Relaxed crystal structures

Cr2GeTe3 (P-6m2), relaxed in r2SCAN+rVV10:
{"group": "P-6m2", "cell": {"a": 4.057, "c": 10.338}, "sites": [["Cr", "2g", 0, 0, 0.3428], ["Ge", "1a", 0, 0, 0], ["Te", "1d", "1/3", "2/3", 0.5], ["Te", "2i", "2/3", "1/3", 0.1902]]}

Cr2GeTe3 (P63/mmc), relaxed in r2SCAN+rVV10:
{"group": "P6_3/mmc", "cell": {"a": 4.095, "c": 19.916}, "sites": [["Ge", "2a", 0, 0, 0], ["Te", "4f", "1/3", "2/3", 0.0896], ["Cr", "4f", "2/3", "1/3", 0.1692], ["Te", "2b", 0, 0, 0.25]]}

Cr2GeTe3 (P21/m), relaxed in r2SCAN+rVV10:
{"group": "P2_1/m", "cell": {"a": 7.068, "b": 4.041, "c": 21.279, "beta": 89.38}, "sites": [["Cr", "2e", 0.7688, 0.25, 0.9938], ["Te", "2e", 0.0728, 0.25, 0.0743], ["Te", "2e", 0.4162, 0.25, 0.9326], ["Cr", "2e", 0.7353, 0.25, 0.1431], ["Te", "2e", 0.4059, 0.25, 0.2192], ["Te", "2e", 0.1034, 0.25, 0.7794], ["Cr", "2e", 0.7248, 0.25, 0.2935], ["Cr", "2e", 0.761, 0.25, 0.7122], ["Te", "2e", 0.0642, 0.25, 0.356], ["Te", "2e", 0.438, 0.25, 0.6398], ["Ge", "2e", 0.0829, 0.25, 0.4809], ["Ge", "2e", 0.414, 0.25, 0.5165]]}

Cr2GeTe3 (P-31m), relaxed in r2SCAN+rVV10:
{"group": "P-31m", "cell": {"a": 7.272, "c": 6.767}, "sites": [["Cr", "2c", "1/3", "2/3", 0], ["Cr", "2d", "1/3", "2/3", 0.5], ["Ge", "2e", 0, 0, 0.1858], ["Te", "6k", 0.3686, 0, 0.2548]]}

Cr2GeTe3 (P21/m), relaxed in r2SCAN+rVV10:
{"group": "P2_1/m", "cell": {"a": 6.941, "b": 3.993, "c": 64.662, "beta": 92.85}, "sites": [["Cr", "2e", 0.7682, 0.25, 0.9982], ["Cr", "2e", 0.7617, 0.25, 0.0482], ["Cr", "2e", 0.7548, 0.25, 0.0981], ["Cr", "2e", 0.7087, 0.25, 0.9055], ["Cr", "2e", 0.7157, 0.25, 0.8555], ["Cr", "2e", 0.8132, 0.25, 0.1908], ["Cr", "2e", 0.7233, 0.25, 0.8056], ["Cr", "2e", 0.8036, 0.25, 0.2405], ["Cr", "2e", 0.8123, 0.25, 0.2896], ["Cr", "2e", 0.6674, 0.25, 0.7126], ["Cr", "2e", 0.862, 0.25, 0.3806], ["Cr", "2e", 0.6385, 0.25, 0.6193], ["Te", "2e", 0.0882, 0.25, 0.0249], ["Te", "2e", 0.4349, 0.25, 0.0715], ["Te", "2e", 0.1188, 0.25, 0.1189], ["Te", "2e", 0.4493, 0.25, 0.17], ["Te", "2e", 0.1331, 0.25, 0.2174], ["Te", "2e", 0.4822, 0.25, 0.2639], ["Te", "2e", 0.1687, 0.25, 0.3096], ["Te", "2e", 0.5178, 0.25, 0.3584], ["Te", "2e", 0.2047, 0.25, 0.4028], ["Te", "2e", 0.4041, 0.25, 0.9774], ["Te", "2e", 0.0728, 0.25, 0.9262], ["Te", "2e", 0.3889, 0.25, 0.8788], ["Te", "2e", 0.0427, 0.25, 0.8322], ["Te", "2e", 0.3597, 0.25, 0.785], ["Te", "2e", 1.0231, 0.25, 0.7352], ["Te", "2e", 0.3385, 0.25, 0.6885], ["Te", "2e", 0.9808, 0.25, 0.6418], ["Te", "2e", 0.2951, 0.25, 0.5972], ["Ge", "2e", 0.2244, 0.25, 0.4433], ["Ge", "2e", 0.5632, 0.25, 0.4557], ["Ge", "2e", 0.5806, 0.25, 0.4937], ["Ge", "2e", 0.9195, 0.25, 0.5063], ["Ge", "2e", 0.937, 0.25, 0.5443], ["Ge", "2e", 0.2756, 0.25, 0.5567]]}

Cr2GeTe3 (P-3), relaxed in r2SCAN+rVV10:
{"group": "P-3", "cell": {"a": 6.936, "c": 43.064}, "sites": [["Cr", "2d", "1/3", "2/3", 0], ["Cr", "2c", 0, 0, 0.0708], ["Cr", "2d", "1/3", "2/3", 0.0749], ["Cr", "2d", "1/3", "2/3", 0.9251], ["Cr", "2c", 0, 0, 0.1447], ["Cr", "2c", 0, 0, 0.2191], ["Cr", "2d", "1/3", "2/3", 0.2146], ["Cr", "2d", "1/3", "2/3", 0.7857], ["Cr", "2d", "1/3", "2/3", 0.2873], ["Cr", "2d", "1/3", "2/3", 0.7072], ["Cr", "2c", 0, 0, 0.3598], ["Cr", "2d", "1/3", "2/3", 0.3636], ["Te", "6g", 0.6622, 0.0001, 0.0372], ["Te", "6g", 0.3279, 0, 0.1078], ["Te", "6g", 0.6733, -0.0007, 0.1818], ["Te", "6g", 0.3432, 0.0062, 0.2523], ["Te", "6g", 0.6568, -0.0155, 0.3247], ["Te", "6g", 0.3492, 0.0202, 0.3924], ["Ge", "6g", 0.3283, -0.0044, 0.4527], ["Ge", "2c", 0, 0, 0.4718], ["Ge", "2d", "1/3", "2/3", 0.4722], ["Ge", "2d", "1/3", "2/3", 0.5294]]}

Cr2Te3 (P63/mmc), relaxed in r2SCAN+rVV10:
{"group": "P6_3/mmc", "cell": {"a": 3.96, "c": 18.54}, "sites": [["Cr", "4e", 0, 0, 0.1608], ["Te", "2c", "1/3", "2/3", 0.25], ["Te", "4f", "2/3", "1/3", 0.0838]]}

Cr2GeTe3 (P21/m), relaxed in r2SCAN+rVV10:
{"group": "P2_1/m", "cell": {"a": 6.977, "b": 4.001, "c": 43.309, "beta": 93.86}, "sites": [["Cr", "2e", 0.1626, 0.25, 0.2845], ["Cr", "2e", 0.1854, 0.25, 0.3592], ["Cr", "2e", 0.301, 0.25, 0.6429], ["Cr", "2e", 0.6928, 0.25, 0.7846], ["Cr", "2e", 0.695, 0.25, 0.8593], ["Cr", "2e", 0.7687, 0.25, 0.0717], ["Cr", "2e", 0.7676, 0.25, 0.9972], ["Cr", "2e", 0.7706, 0.25, 0.1462], ["Ge", "2e", 0.2398, 0.25, 0.4716], ["Ge", "2e", 0.2641, 0.25, 0.5285], ["Ge", "2e", 0.5632, 0.25, 0.4524], ["Ge", "2e", 0.9375, 0.25, 0.546], ["Te", "2e", -0.0003, 0.25, 0.7498], ["Te", "2e", 0.0618, 0.25, 0.8904], ["Te", "2e", 0.0908, 0.25, 0.0369], ["Te", "2e", 0.1363, 0.25, 0.1768], ["Te", "2e", 0.371, 0.25, 0.8198], ["Te", "2e", 0.4004, 0.25, 0.9664], ["Te", "2e", 0.447, 0.25, 0.1066], ["Te", "2e", 0.4694, 0.25, 0.2504], ["Te", "2e", 0.5391, 0.25, 0.3908], ["Te", "2e", 0.6568, 0.25, 0.6765], ["Te", "2e", 0.8476, 0.25, 0.3228], ["Te", "2e", 0.9628, 0.25, 0.6076]]}
